Relaxed surfaces of LuBiTe3 (R-3m)

Miller indices refer to the conventional cell with roughly a = 4.3 Å, c = 62.5 Å. A slab's termination, or an adsorbate's site, needn't be the most stable one. Unless it was free, the lattice is the bulk crystal's, which may come from another functional.

A (0001) slab (2 Bi, 2 Lu and 6 Te atoms), relaxed in r2SCAN+rVV10:
10
Lattice="4.3314 0 0 -2.1657 3.7511 0 0 0 32.8869" pbc="T T F"
Te 0 0 7.589
Lu 0 2.501 9.101
Te 2.166 1.25 11.021
Bi 0 0 13.132
Te 0 2.501 14.84
Te 2.166 1.25 18.047
Bi 0 0 19.755
Te 0 2.501 21.866
Lu 2.166 1.25 23.786
Te 0 0 25.298
